Relaxed structures from a DFT study of the aqueous equilibrium [Pd(H2O)4]²⁺ + C2H8N2 ⇌ [Pd(C2H8N2)(H2O)2]²⁺ + 2 H2O; ligand, in any protonation state: ethylenediamine

They can include metastable forms and fragments. Learned potentials proposed many of the starting structures.

A dissolved species (2 C, 12 H, 2 N, 2 O and 1 Pd atoms, charge +2, singlet), relaxed in B3LYP-D4 in a continuum of water:
19
pbc="F F F"
Pd -0.71 -0.422 0.413
N 0.766 0.902 0.822
C 1.731 0.942 -0.315
C 0.923 0.874 -1.593
N 0.009 -0.3 -1.478
H 1.241 0.679 1.703
H 0.325 1.821 0.951
H 2.39 0.067 -0.224
H 2.342 1.855 -0.265
H 1.565 0.771 -2.48
H 0.299 1.771 -1.708
H -0.749 -0.246 -2.168
H 0.518 -1.172 -1.67
O -2.238 -1.747 -0.141
O -1.414 -0.52 2.385
H -2.715 -2.104 0.629
H -1.924 -2.523 -0.638
H -1.546 0.352 2.798
H -0.811 -1 2.98

A dissolved species (2 C, 12 H, 2 N, 2 O and 1 Pd atoms, charge +2, singlet), relaxed in B3LYP-D4 in a continuum of water:
19
pbc="F F F"
Pd 0.212 -0.84 -0.176
N -1.459 0.254 0.158
C -1.135 1.707 0.059
C 0.214 1.911 0.713
N 1.157 0.931 0.099
H -2.214 -0.002 -0.487
H -1.791 0.025 1.104
H -1.92 2.307 0.541
H -1.095 1.967 -1.008
H 0.586 2.936 0.573
H 0.163 1.695 1.789
H 2.002 0.825 0.67
H 1.465 1.26 -0.824
O -0.908 -2.582 -0.505
O 2.027 -1.856 -0.436
H -1.42 -2.864 0.274
H 1.927 -2.809 -0.61
H -0.375 -3.355 -0.762
H 2.564 -1.51 -1.171

A dissolved species (2 C, 12 H, 2 N, 2 O and 1 Pd atoms, charge +2, singlet), relaxed in B3LYP-D4 in a continuum of water:
19
pbc="F F F"
Pd -0.006 0.053 -0.853
N 0.138 1.3 0.734
C -0.266 0.579 1.976
C 0.303 -0.821 1.886
N -0.114 -1.384 0.568
H 1.118 1.603 0.796
H -0.423 2.148 0.597
H 0.099 1.114 2.865
H -1.365 0.552 2.003
H -0.053 -1.463 2.705
H 1.402 -0.797 1.906
H -1.09 -1.702 0.605
H 0.452 -2.202 0.318
O -0.144 -1.37 -2.39
O 0.085 1.659 -2.2
H -0.979 -1.297 -2.886
H 0.561 -1.27 -3.055
H 0.913 1.67 -2.713
H -0.629 1.629 -2.862

A dissolved species (2 C, 12 H, 2 N, 2 O and 1 Pd atoms, charge +2, singlet), relaxed in B3LYP-D4 in a continuum of water:
19
pbc="F F F"
Pd -0.189 -0.666 0.61
N 0.422 1.264 0.705
C 0.307 1.891 -0.644
C 0.758 0.861 -1.657
N -0.007 -0.391 -1.387
H -0.104 1.796 1.406
H 1.402 1.257 1.016
H -0.748 2.156 -0.799
H 0.914 2.807 -0.692
H 1.826 0.633 -1.532
H 0.585 1.198 -2.689
H -0.957 -0.322 -1.773
H 0.435 -1.199 -1.84
O -0.787 -2.669 0.464
O -0.314 -0.844 2.696
H -1.716 -2.766 0.187
H -0.734 -1.678 2.972
H -0.823 -0.137 3.13
H -0.27 -3.191 -0.174

A dissolved species (2 C, 12 H, 2 N, 2 O and 1 Pd atoms, charge +2, singlet), relaxed in B3LYP-D4 in a continuum of water:
19
pbc="F F F"
Pd 0.087 -0.005 -0.917
N 0.075 1.292 0.637
C -0.361 0.585 1.877
C 0.28 -0.786 1.86
N -0.037 -1.407 0.541
H 1.032 1.648 0.744
H -0.52 2.105 0.447
H -0.071 1.162 2.767
H -1.457 0.504 1.847
H -0.089 -1.421 2.679
H 1.373 -0.706 1.937
H -0.999 -1.769 0.537
H 0.578 -2.205 0.351
O 0.16 -1.444 -2.441
O 0.212 1.478 -2.391
H -0.562 -2.095 -2.408
H 0.115 -1.044 -3.328
H -0.646 1.907 -2.559
H 0.829 2.201 -2.18

A dissolved species with 12 outer waters (2 C, 36 H, 2 N, 14 O and 1 Pd atoms, charge +2, singlet), relaxed in B3LYP-D4 in a continuum of water:
55
pbc="F F F"
Pd 1.379 0.004 -0.046
N 1.575 1.129 1.64
C 1.423 0.264 2.844
C 2.071 -1.073 2.547
N 1.523 -1.544 1.251
H 2.51 1.55 1.619
H 0.889 1.901 1.684
H 1.869 0.749 3.724
H 0.346 0.137 3.024
H 1.869 -1.807 3.342
H 3.16 -0.964 2.439
H 0.541 -1.851 1.355
H 2.058 -2.331 0.86
O 1.24 -1.324 -1.647
O 1.054 1.618 -1.334
H 0.272 -1.562 -1.776
H 1.593 -1.002 -2.531
H 0.139 1.452 -1.696
H 1.013 2.523 -0.89
O 2.729 -3.5 -0.715
H 2.235 -4.327 -0.818
H 2.192 -2.825 -1.186
O -1.334 -1.783 -1.71
H -1.478 -1.905 -0.737
H -1.764 -2.537 -2.18
O -2.534 -3.877 -3.018
H -1.923 -4.375 -3.586
H -3.24 -3.588 -3.618
O -2.166 0.981 0.718
H -2.001 1.037 -0.254
H -3.124 1.088 0.82
O 2.958 1.919 -3.318
H 2.27 1.906 -2.613
H 2.694 2.631 -3.92
O -1.656 4.37 3.95
H -2.071 3.807 4.623
H -2.348 5.006 3.707
O -1.456 0.917 -1.956
H -2.004 1.272 -2.672
H -1.495 -0.07 -2.031
O 0.927 3.97 -0.179
H 0.277 3.771 0.544
H 0.498 4.626 -0.748
O -0.637 3.014 1.765
H -1.041 3.466 2.541
H -1.282 2.341 1.443
O -1.439 -1.733 1.007
H -1.715 -0.79 1.037
H -2.115 -2.233 1.519
O 2.26 -0.621 -3.98
H 1.594 -0.618 -4.684
H 2.54 0.325 -3.881
O -3.26 -3.259 2.443
H -4.102 -3.403 1.983
H -3.514 -2.873 3.296
